Relaxed structures from a DFT study of SiF3I adsorbed on Mo/Si-terminated tetragonal MoSi2(110)

They can include metastable forms and reference structures, such as a clean host or a free molecule. Learned potentials proposed many of the starting structures, and made any amorphous part.

A slab (F3IMo28Si57), relaxed in rev-vdW-DF2 with the first 42 atoms held:
89
Lattice="12.0174 0 0 -6.0044 10.4182 0 0 0 25" pbc="T T F"
Si 10.746 0.245 6
Mo 8.155 0.744 6
Si 5.564 1.243 6
Si 3.021 1.733 6
Mo 0.43 2.232 6
Si 9.857 2.732 6
Si 7.314 3.222 6
Mo 4.723 3.721 6
Si 2.132 4.22 6
Si -0.411 4.71 6
Mo -3.002 5.209 6
Si 6.424 5.708 6
Si 3.881 6.198 6
Mo 1.29 6.697 6
Si -1.301 7.197 6
Si -3.844 7.686 6
Mo 5.583 8.186 6
Si 2.992 8.685 6
Si 0.449 9.175 6
Mo -2.142 9.674 6
Si -4.733 10.173 6
Mo 0 0 8.274
Si 9.426 0.499 8.274
Si 6.884 0.989 8.274
Mo 4.293 1.488 8.274
Si 1.702 1.988 8.274
Si -0.841 2.477 8.274
Mo 8.585 2.977 8.274
Si 5.994 3.476 8.274
Si 3.451 3.966 8.274
Mo 0.86 4.465 8.274
Si -1.731 4.964 8.274
Si 7.744 5.454 8.274
Mo 5.153 5.953 8.274
Si 2.562 6.452 8.274
Si 0.019 6.942 8.274
Mo -2.572 7.441 8.274
Si 6.854 7.941 8.274
Si 4.312 8.431 8.274
Mo 1.721 8.93 8.274
Si -0.871 9.429 8.274
Si -3.413 9.919 8.274
Mo 8.153 0.733 10.534
Mo 0.43 2.232 10.514
Mo 4.722 3.721 10.514
Mo -3.002 5.21 10.515
Mo 1.293 6.707 10.529
Mo 5.585 8.185 10.517
Mo -2.144 9.674 10.517
Si 10.749 0.245 10.568
Si 5.561 1.244 10.568
Si 3.02 1.735 10.568
Si 9.857 2.733 10.568
Si 7.314 3.222 10.567
Si 2.132 4.219 10.566
Si -0.412 4.708 10.567
Si 6.425 5.707 10.569
Si 3.884 6.198 10.568
Si -1.303 7.196 10.568
Si -3.845 7.686 10.569
Si 2.997 8.683 10.573
Si 0.443 9.175 10.573
Si -4.732 10.175 10.569
Mo 0.002 0.005 12.722
Mo 4.291 1.493 12.722
Mo 8.585 2.978 12.719
Mo 0.861 4.466 12.716
Mo 5.154 5.95 12.722
Mo -2.574 7.438 12.722
Si 9.418 0.524 12.82
Si 6.9 1.013 12.819
Si 1.68 1.991 12.822
Si -0.814 2.48 12.829
Si 5.97 3.479 12.825
Si 3.474 3.966 12.825
Si -1.757 4.965 12.83
Si 7.767 5.451 12.823
Si 2.54 6.435 12.818
Si 0.035 6.922 12.816
Si 6.832 7.944 12.828
Si 4.353 8.427 12.82
Mo 1.72 8.927 12.757
Si -0.912 9.434 12.822
Si -3.391 9.918 12.829
I 1.783 9.201 15.637
F -0.203 6.526 16.211
F 2.3 5.913 16.25
Si 1.238 7.02 16.645
F 1.252 7.176 18.222

A slab (F3IMo28Si57), relaxed in rev-vdW-DF2 with the first 42 atoms held:
89
Lattice="12.0174 0 0 -6.0044 10.4182 0 0 0 25" pbc="T T F"
Si 10.746 0.245 6
Mo 8.155 0.744 6
Si 5.564 1.243 6
Si 3.021 1.733 6
Mo 0.43 2.232 6
Si 9.857 2.732 6
Si 7.314 3.222 6
Mo 4.723 3.721 6
Si 2.132 4.22 6
Si -0.411 4.71 6
Mo -3.002 5.209 6
Si 6.424 5.708 6
Si 3.881 6.198 6
Mo 1.29 6.697 6
Si -1.301 7.197 6
Si -3.844 7.686 6
Mo 5.583 8.186 6
Si 2.992 8.685 6
Si 0.449 9.175 6
Mo -2.142 9.674 6
Si -4.733 10.173 6
Mo 0 0 8.274
Si 9.426 0.499 8.274
Si 6.884 0.989 8.274
Mo 4.293 1.488 8.274
Si 1.702 1.988 8.274
Si -0.841 2.477 8.274
Mo 8.585 2.977 8.274
Si 5.994 3.476 8.274
Si 3.451 3.966 8.274
Mo 0.86 4.465 8.274
Si -1.731 4.964 8.274
Si 7.744 5.454 8.274
Mo 5.153 5.953 8.274
Si 2.562 6.452 8.274
Si 0.019 6.942 8.274
Mo -2.572 7.441 8.274
Si 6.854 7.941 8.274
Si 4.312 8.431 8.274
Mo 1.721 8.93 8.274
Si -0.871 9.429 8.274
Si -3.413 9.919 8.274
Mo 8.152 0.733 10.533
Mo 0.43 2.232 10.514
Mo 4.722 3.721 10.514
Mo -3.002 5.21 10.515
Mo 1.292 6.707 10.529
Mo 5.585 8.186 10.517
Mo -2.144 9.674 10.517
Si 10.749 0.245 10.568
Si 5.561 1.244 10.568
Si 3.02 1.735 10.568
Si 9.857 2.733 10.568
Si 7.313 3.223 10.567
Si 2.132 4.219 10.566
Si -0.413 4.708 10.567
Si 6.425 5.707 10.569
Si 3.884 6.198 10.568
Si -1.303 7.196 10.568
Si -3.845 7.686 10.569
Si 2.997 8.684 10.573
Si 0.443 9.175 10.573
Si -4.732 10.175 10.569
Mo 0.002 0.005 12.722
Mo 4.291 1.493 12.721
Mo 8.585 2.978 12.719
Mo 0.861 4.466 12.716
Mo 5.154 5.95 12.722
Mo -2.574 7.439 12.722
Si 9.418 0.524 12.819
Si 6.9 1.014 12.82
Si 1.68 1.991 12.822
Si -0.814 2.481 12.829
Si 5.97 3.479 12.825
Si 3.474 3.966 12.825
Si -1.757 4.966 12.83
Si 7.767 5.452 12.823
Si 2.54 6.436 12.819
Si 0.035 6.922 12.817
Si 6.832 7.944 12.828
Si 4.353 8.427 12.821
Mo 1.72 8.928 12.757
Si -0.912 9.434 12.822
Si -3.391 9.918 12.829
I 1.779 9.207 15.637
F 2.41 5.942 16.249
F -0.114 6.463 16.222
Si 1.31 7.009 16.649
F 1.326 7.167 18.226

A slab (F3IMo28Si57), relaxed in rev-vdW-DF2 with the first 42 atoms held:
89
Lattice="12.0174 0 0 -6.0044 10.4182 0 0 0 25" pbc="T T F"
Si 10.746 0.245 6
Mo 8.155 0.744 6
Si 5.564 1.243 6
Si 3.021 1.733 6
Mo 0.43 2.232 6
Si 9.857 2.732 6
Si 7.314 3.222 6
Mo 4.723 3.721 6
Si 2.132 4.22 6
Si -0.411 4.71 6
Mo -3.002 5.209 6
Si 6.424 5.708 6
Si 3.881 6.198 6
Mo 1.29 6.697 6
Si -1.301 7.197 6
Si -3.844 7.686 6
Mo 5.583 8.186 6
Si 2.992 8.685 6
Si 0.449 9.175 6
Mo -2.142 9.674 6
Si -4.733 10.173 6
Mo 0 0 8.274
Si 9.426 0.499 8.274
Si 6.884 0.989 8.274
Mo 4.293 1.488 8.274
Si 1.702 1.988 8.274
Si -0.841 2.477 8.274
Mo 8.585 2.977 8.274
Si 5.994 3.476 8.274
Si 3.451 3.966 8.274
Mo 0.86 4.465 8.274
Si -1.731 4.964 8.274
Si 7.744 5.454 8.274
Mo 5.153 5.953 8.274
Si 2.562 6.452 8.274
Si 0.019 6.942 8.274
Mo -2.572 7.441 8.274
Si 6.854 7.941 8.274
Si 4.312 8.431 8.274
Mo 1.721 8.93 8.274
Si -0.871 9.429 8.274
Si -3.413 9.919 8.274
Mo 8.155 0.745 10.515
Mo 0.432 2.242 10.529
Mo 4.725 3.721 10.517
Mo 9.013 5.209 10.517
Mo 1.288 6.686 10.534
Mo 5.583 8.185 10.514
Mo -2.142 9.674 10.514
Si 10.745 0.243 10.567
Si 5.565 1.242 10.569
Si 3.023 1.733 10.568
Si 9.854 2.731 10.568
Si 7.313 3.221 10.569
Si 2.137 4.218 10.573
Si -0.417 4.71 10.573
Si 6.425 5.71 10.569
Si 3.885 6.198 10.568
Si -1.304 7.197 10.568
Si -3.844 7.688 10.568
Si 2.993 8.686 10.568
Si 0.449 9.176 10.567
Si -4.733 10.172 10.566
Mo 0.001 0.002 12.716
Mo 4.294 1.485 12.722
Mo 8.583 2.974 12.722
Mo 5.155 5.958 12.722
Mo -2.574 7.446 12.722
Mo 1.72 8.931 12.719
Si 9.4 0.501 12.83
Si 6.907 0.986 12.823
Si 1.68 1.971 12.818
Si -0.825 2.457 12.816
Si 5.972 3.479 12.828
Si 3.493 3.962 12.821
Mo 0.859 4.462 12.757
Si -1.772 4.969 12.822
Si 7.766 5.453 12.829
Si 2.553 6.477 12.82
Si 0.035 6.966 12.819
Si 6.833 7.945 12.822
Si 4.339 8.434 12.829
Si -0.895 9.433 12.825
Si -3.391 9.919 12.825
I 0.922 4.733 15.637
F 1.44 1.444 16.247
F -1.063 2.055 16.208
Si 0.378 2.55 16.642
F 0.392 2.706 18.219

A slab (F3IMo28Si57), relaxed in rev-vdW-DF2 with the first 42 atoms held:
89
Lattice="12.0174 0 0 -6.0044 10.4182 0 0 0 25" pbc="T T F"
Si 10.746 0.245 6
Mo 8.155 0.744 6
Si 5.564 1.243 6
Si 3.021 1.733 6
Mo 0.43 2.232 6
Si 9.857 2.732 6
Si 7.314 3.222 6
Mo 4.723 3.721 6
Si 2.132 4.22 6
Si -0.411 4.71 6
Mo -3.002 5.209 6
Si 6.424 5.708 6
Si 3.881 6.198 6
Mo 1.29 6.697 6
Si -1.301 7.197 6
Si -3.844 7.686 6
Mo 5.583 8.186 6
Si 2.992 8.685 6
Si 0.449 9.175 6
Mo -2.142 9.674 6
Si -4.733 10.173 6
Mo 0 0 8.274
Si 9.426 0.499 8.274
Si 6.884 0.989 8.274
Mo 4.293 1.488 8.274
Si 1.702 1.988 8.274
Si -0.841 2.477 8.274
Mo 8.585 2.977 8.274
Si 5.994 3.476 8.274
Si 3.451 3.966 8.274
Mo 0.86 4.465 8.274
Si -1.731 4.964 8.274
Si 7.744 5.454 8.274
Mo 5.153 5.953 8.274
Si 2.562 6.452 8.274
Si 0.019 6.942 8.274
Mo -2.572 7.441 8.274
Si 6.854 7.941 8.274
Si 4.312 8.431 8.274
Mo 1.721 8.93 8.274
Si -0.871 9.429 8.274
Si -3.413 9.919 8.274
Mo 8.155 0.745 10.514
Mo 0.433 2.244 10.533
Mo 4.725 3.721 10.517
Mo 9.013 5.209 10.517
Mo 1.288 6.688 10.529
Mo 5.583 8.185 10.515
Mo -2.142 9.673 10.514
Si 10.745 0.244 10.568
Si 5.565 1.242 10.568
Si 3.024 1.733 10.568
Si 9.854 2.731 10.568
Si 7.313 3.22 10.569
Si 2.138 4.22 10.573
Si -0.416 4.712 10.572
Si 6.425 5.709 10.569
Si 3.884 6.199 10.568
Si -1.303 7.197 10.568
Si -3.844 7.688 10.569
Si 2.993 8.686 10.567
Si 0.449 9.176 10.566
Si -4.733 10.172 10.567
Mo 4.294 1.484 12.722
Mo 8.583 2.972 12.722
Mo 5.155 5.956 12.722
Mo -2.573 7.444 12.722
Mo 1.72 8.928 12.716
Mo -6.004 10.417 12.719
Si 9.399 0.496 12.829
Si 6.905 0.985 12.822
Si 1.686 1.963 12.819
Si -0.832 2.452 12.82
Si 5.972 3.477 12.829
Si 3.493 3.961 12.822
Mo 0.861 4.468 12.757
Si -1.772 4.968 12.82
Si 7.766 5.451 12.828
Si 2.546 6.473 12.816
Si 0.041 6.96 12.818
Si 6.832 7.944 12.823
Si 4.338 8.43 12.829
Si -0.893 9.428 12.825
Si -3.389 9.915 12.825
I 0.792 4.19 15.636
F 2.833 6.819 16.215
F 0.343 7.488 16.256
Si 1.381 6.358 16.65
F 1.364 6.201 18.227

A slab (F3IMo28Si57), relaxed in rev-vdW-DF2 with the first 42 atoms held:
89
Lattice="12.0174 0 0 -6.0044 10.4182 0 0 0 25" pbc="T T F"
Si 10.746 0.245 6
Mo 8.155 0.744 6
Si 5.564 1.243 6
Si 3.021 1.733 6
Mo 0.43 2.232 6
Si 9.857 2.732 6
Si 7.314 3.222 6
Mo 4.723 3.721 6
Si 2.132 4.22 6
Si -0.411 4.71 6
Mo -3.002 5.209 6
Si 6.424 5.708 6
Si 3.881 6.198 6
Mo 1.29 6.697 6
Si -1.301 7.197 6
Si -3.844 7.686 6
Mo 5.583 8.186 6
Si 2.992 8.685 6
Si 0.449 9.175 6
Mo -2.142 9.674 6
Si -4.733 10.173 6
Mo 0 0 8.274
Si 9.426 0.499 8.274
Si 6.884 0.989 8.274
Mo 4.293 1.488 8.274
Si 1.702 1.988 8.274
Si -0.841 2.477 8.274
Mo 8.585 2.977 8.274
Si 5.994 3.476 8.274
Si 3.451 3.966 8.274
Mo 0.86 4.465 8.274
Si -1.731 4.964 8.274
Si 7.744 5.454 8.274
Mo 5.153 5.953 8.274
Si 2.562 6.452 8.274
Si 0.019 6.942 8.274
Mo -2.572 7.441 8.274
Si 6.854 7.941 8.274
Si 4.312 8.431 8.274
Mo 1.721 8.93 8.274
Si -0.871 9.429 8.274
Si -3.413 9.919 8.274
Mo 8.157 0.753 10.529
Mo 0.432 2.232 10.517
Mo 4.721 3.721 10.517
Mo 9.013 5.198 10.534
Mo 1.29 6.696 10.514
Mo 5.583 8.186 10.514
Mo -2.141 9.675 10.515
Si 10.748 0.244 10.568
Si 5.561 1.243 10.568
Si 3.02 1.732 10.569
Si 9.862 2.73 10.573
Si 7.308 3.222 10.573
Si 2.133 4.221 10.569
Si -0.408 4.71 10.568
Si 6.421 5.709 10.568
Si 3.881 6.2 10.568
Si -1.3 7.197 10.568
Si -3.844 7.687 10.567
Si 2.992 8.684 10.566
Si 0.448 9.173 10.567
Si -4.732 10.172 10.569
Mo 4.291 1.485 12.722
Mo 0.863 4.469 12.722
Mo 5.151 5.958 12.722
Mo -2.572 7.443 12.719
Mo 1.721 8.931 12.716
Mo -6.003 10.415 12.722
Si 9.405 0.482 12.818
Si 6.9 0.969 12.816
Si 1.68 1.99 12.828
Si -0.799 2.473 12.82
Mo 8.585 2.974 12.757
Si 5.953 3.481 12.822
Si 3.474 3.965 12.829
Si -1.739 4.989 12.819
Si 7.76 5.478 12.82
Si 2.541 6.456 12.822
Si 0.047 6.945 12.829
Si 6.83 7.944 12.825
Si 4.334 8.431 12.825
Si -0.897 9.43 12.83
Si -3.39 9.916 12.823
I 8.651 3.244 15.637
F 6.763 0.499 16.225
F 3.281 10.392 16.234
Si 8.191 1.042 16.644
F 8.218 1.195 18.221
